Relaxed surfaces of Zn3GaPt4 (Pmmm)

Miller indices refer to the conventional cell with roughly a = 22.8 Å, b = 2.9 Å, c = 3.6 Å. A slab's termination, or an adsorbate's site, needn't be the most stable one. Unless it was free, the lattice is the bulk crystal's, which may come from another functional.

A (011) slab (10 Ga, 40 Pt and 30 Zn atoms), relaxed in r2SCAN+rVV10:
80
Lattice="4.5212 0 0 0 22.6272 0 0 0 23.05" pbc="T T F"
Ga 0.266 4.257 6.927
Ga 0.266 18.37 6.927
Zn 0.253 1.384 6.996
Zn 0.239 7.124 7.005
Zn 0.226 9.913 7.024
Zn 0.226 12.714 7.024
Zn 0.239 15.503 7.005
Zn 0.253 21.243 6.996
Pt 2.522 0 7.209
Pt 2.538 2.838 7.227
Pt 2.53 5.647 7.223
Pt 2.503 8.491 7.219
Pt 2.498 11.314 7.232
Pt 2.503 14.136 7.219
Pt 2.53 16.98 7.223
Pt 2.538 19.79 7.227
Pt 0.507 0 9.311
Zn 2.783 1.384 9.338
Pt 0.514 2.838 9.333
Ga 2.798 4.249 9.308
Pt 0.518 5.646 9.337
Zn 2.786 7.111 9.339
Pt 0.508 8.485 9.317
Zn 2.784 9.904 9.35
Pt 0.505 11.314 9.319
Zn 2.784 12.723 9.35
Pt 0.508 14.143 9.317
Zn 2.786 15.517 9.339
Pt 0.518 16.981 9.337
Ga 2.798 18.378 9.308
Pt 0.514 19.789 9.333
Zn 2.783 21.243 9.338
Pt 3.235 0 11.525
Zn 0.974 1.376 11.525
Pt 3.235 2.834 11.525
Ga 0.974 4.247 11.525
Pt 3.235 5.641 11.525
Zn 0.974 7.131 11.525
Pt 3.235 8.482 11.525
Zn 0.974 9.913 11.525
Pt 3.235 11.314 11.525
Zn 0.974 12.714 11.525
Pt 3.235 14.145 11.525
Zn 0.974 15.496 11.525
Pt 3.235 16.986 11.525
Ga 0.974 18.38 11.525
Pt 3.235 19.793 11.525
Zn 0.974 21.252 11.525
Pt 1.441 0 13.739
Zn 3.686 1.384 13.712
Pt 1.434 2.838 13.717
Ga 3.672 4.249 13.742
Pt 1.43 5.646 13.713
Zn 3.683 7.111 13.711
Pt 1.44 8.485 13.733
Zn 3.685 9.904 13.7
Pt 1.443 11.314 13.731
Zn 3.685 12.723 13.7
Pt 1.44 14.143 13.733
Zn 3.683 15.517 13.711
Pt 1.43 16.981 13.713
Ga 3.672 18.378 13.742
Pt 1.434 19.789 13.717
Zn 3.686 21.243 13.712
Pt 3.947 0 15.841
Pt 3.931 2.838 15.823
Pt 3.939 5.647 15.827
Pt 3.966 8.491 15.831
Pt 3.971 11.314 15.818
Pt 3.966 14.136 15.831
Pt 3.939 16.98 15.827
Pt 3.931 19.79 15.823
Zn 1.709 7.124 16.045
Zn 1.722 9.913 16.026
Zn 1.722 12.714 16.026
Zn 1.709 15.503 16.045
Zn 1.695 1.384 16.054
Ga 1.682 4.257 16.123
Ga 1.682 18.37 16.123
Zn 1.695 21.243 16.054

A (801) slab (10 Ga, 40 Pt and 30 Zn atoms), relaxed in r2SCAN+rVV10:
80
Lattice="2.8317 0 0 0 36.1527 0 0 0 23.145" pbc="T T F"
Zn 0 13.125 7.012
Zn 0 17.612 7.028
Ga 0 22.133 7.041
Zn 0 26.648 6.955
Zn 0 31.131 6.982
Zn 0 4.112 7.123
Ga 0 8.609 7.107
Zn 0 35.696 7.056
Pt 1.416 28.873 7.226
Pt 1.416 33.421 7.202
Pt 1.416 1.845 7.272
Pt 1.416 6.448 7.338
Pt 1.416 10.849 7.326
Pt 1.416 15.35 7.268
Pt 1.416 19.962 7.266
Pt 1.416 24.378 7.269
Pt 1.416 17.885 9.288
Zn 0 29.219 9.317
Pt 1.416 31.433 9.257
Zn 0 33.759 9.308
Pt 1.416 36.006 9.322
Zn 0 2.131 9.391
Pt 1.416 4.379 9.385
Ga 0 11.101 9.428
Pt 1.416 13.334 9.409
Zn 0 15.659 9.359
Zn 0 20.161 9.401
Ga 0 24.657 9.376
Pt 1.416 26.884 9.359
Zn 0 6.621 9.485
Pt 1.416 8.903 9.532
Pt 1.416 22.45 9.452
Zn 0 31.969 11.393
Zn 0 0.301 11.531
Zn 0 18.381 11.46
Ga 0 27.401 11.546
Pt 1.416 29.672 11.53
Pt 1.416 34.206 11.492
Pt 1.416 2.54 11.573
Zn 0 4.78 11.614
Pt 1.416 11.561 11.615
Ga 0 13.832 11.599
Pt 1.416 16.106 11.569
Pt 1.416 20.616 11.573
Pt 1.416 25.127 11.576
Pt 1.416 7.026 11.653
Zn 0 22.852 11.685
Zn 0 9.264 11.752
Pt 1.416 32.33 13.613
Pt 1.416 18.783 13.693
Zn 0 21.072 13.744
Pt 1.416 27.899 13.736
Ga 0 30.131 13.717
Zn 0 34.612 13.66
Pt 1.416 0.701 13.76
Zn 0 2.949 13.754
Pt 1.416 5.227 13.823
Zn 0 7.474 13.837
Zn 0 12.014 13.828
Pt 1.416 14.349 13.786
Ga 0 16.576 13.769
Zn 0 25.574 13.786
Pt 1.416 9.8 13.888
Pt 1.416 23.348 13.857
Pt 1.416 30.384 15.819
Pt 1.416 34.785 15.807
Pt 1.416 3.235 15.873
Pt 1.416 7.812 15.943
Pt 1.416 12.359 15.919
Pt 1.416 16.854 15.876
Pt 1.416 21.271 15.879
Pt 1.416 25.883 15.877
Zn 0 0.968 16.022
Ga 0 32.624 16.039
Zn 0 5.537 16.089
Ga 0 19.099 16.104
Zn 0 23.62 16.117
Zn 0 28.108 16.133
Zn 0 10.101 16.163
Zn 0 14.585 16.19

A (100) slab (4 Ga, 16 Pt and 12 Zn atoms), relaxed in r2SCAN+rVV10 with the first 22 atoms held:
32
Lattice="4.5212 0 0 0.974 4.415 0 0 0 36.8472" pbc="T T F"
Pt 2.261 0 11.362
Pt 0.487 2.208 11.362
Zn 0 0 12.738
Zn 2.748 2.208 12.738
Pt 2.261 0 14.2
Pt 0.487 2.208 14.2
Ga 0 0 15.614
Ga 2.748 2.208 15.614
Pt 2.261 0 17.013
Pt 0.487 2.208 17.013
Zn 0 0 18.498
Zn 2.748 2.208 18.498
Pt 2.261 0 19.854
Pt 0.487 2.208 19.854
Zn 0 0 21.277
Zn 2.748 2.208 21.277
Pt 2.261 0 22.676
Pt 0.487 2.208 22.676
Zn 0 0 24.074
Zn 2.748 2.208 24.074
Pt 2.261 0 25.497
Pt 0.487 2.208 25.497
Ga 0 0 7.369
Pt 2.261 0 8.527
Pt 0.487 2.208 8.527
Zn 2.748 2.208 9.803
Zn 0 0 10.02
Zn 2.748 2.208 26.821
Zn 0 0 27.037
Pt 2.261 0 28.327
Pt 0.487 2.208 28.327
Ga 2.748 2.208 29.482

A (111) slab (10 Ga, 40 Pt and 30 Zn atoms), relaxed in r2SCAN+rVV10 with the first 30 atoms held:
80
Lattice="4.5212 0 0 1.7736 22.7346 0 0 0 25.068" pbc="T T F"
Zn 3.722 9.225 10.545
Pt 1.461 10.617 10.681
Zn 3.722 12.009 10.817
Pt 1.461 13.425 10.955
Zn 3.722 14.775 11.087
Pt 1.461 16.253 11.231
Ga 3.722 17.645 11.367
Pt 5.982 19.053 11.504
Zn 3.722 20.507 11.646
Pt 5.982 21.877 11.78
Zn 1.948 0.512 11.913
Pt 4.209 1.967 12.055
Ga 1.948 3.374 12.193
Pt 4.209 4.767 12.328
Zn 1.948 6.245 12.473
Pt 4.209 7.595 12.604
Zn 1.948 9.011 12.742
Pt 4.209 10.403 12.878
Zn 1.948 11.795 13.014
Pt 4.209 13.211 13.152
Zn 1.948 14.561 13.284
Pt 4.209 16.039 13.428
Ga 1.948 17.431 13.564
Pt 4.209 18.839 13.701
Zn 1.948 20.293 13.843
Pt 4.209 21.663 13.977
Zn 0.174 0.298 14.11
Pt 2.435 1.753 14.252
Ga 4.696 3.16 14.39
Pt 2.435 4.552 14.525
Zn 2.913 20.904 7.232
Zn 1.19 0.982 7.434
Pt 5.159 19.64 7.387
Pt 5.219 22.368 7.507
Ga 1.22 3.839 7.627
Pt 3.491 2.414 7.781
Pt 3.483 5.196 8.049
Zn 1.187 6.673 7.972
Zn 1.166 9.439 8.244
Pt 3.448 8.013 8.302
Zn 1.16 12.205 8.521
Pt 3.434 10.808 8.571
Pt 3.43 13.605 8.838
Zn 1.171 14.935 8.781
Ga 5.726 17.662 8.762
Pt 3.491 16.43 9.134
Pt 3.225 19.208 9.329
Zn 5.545 20.708 9.543
Pt 3.267 22.104 9.599
Zn 3.771 0.75 9.754
Pt 1.499 2.201 9.887
Ga 3.778 3.6 9.991
Pt 1.487 4.992 10.154
Zn 3.746 6.447 10.296
Pt 1.462 7.813 10.405
Zn 4.675 6.011 14.64
Pt 2.421 7.369 14.804
Zn 4.661 8.787 14.905
Pt 2.413 10.182 15.076
Zn 4.648 11.587 15.168
Pt 2.394 12.998 15.347
Zn 4.62 14.38 15.428
Pt 2.341 15.817 15.529
Ga 4.583 17.396 15.879
Pt 2.31 18.647 15.924
Pt 2.258 21.463 16.111
Zn 4.548 20.145 16.211
Pt 0.443 1.561 16.34
Zn 2.743 0.107 16.424
Pt 0.405 4.353 16.608
Ga 2.693 2.947 16.77
Pt 4.944 7.177 16.893
Zn 2.691 5.792 16.978
Zn 2.691 8.569 17.224
Pt 4.933 9.981 17.151
Pt 4.906 12.782 17.418
Zn 2.672 11.348 17.49
Pt 4.823 15.647 17.618
Zn 2.636 14.087 17.767
Ga 2.555 16.855 17.908
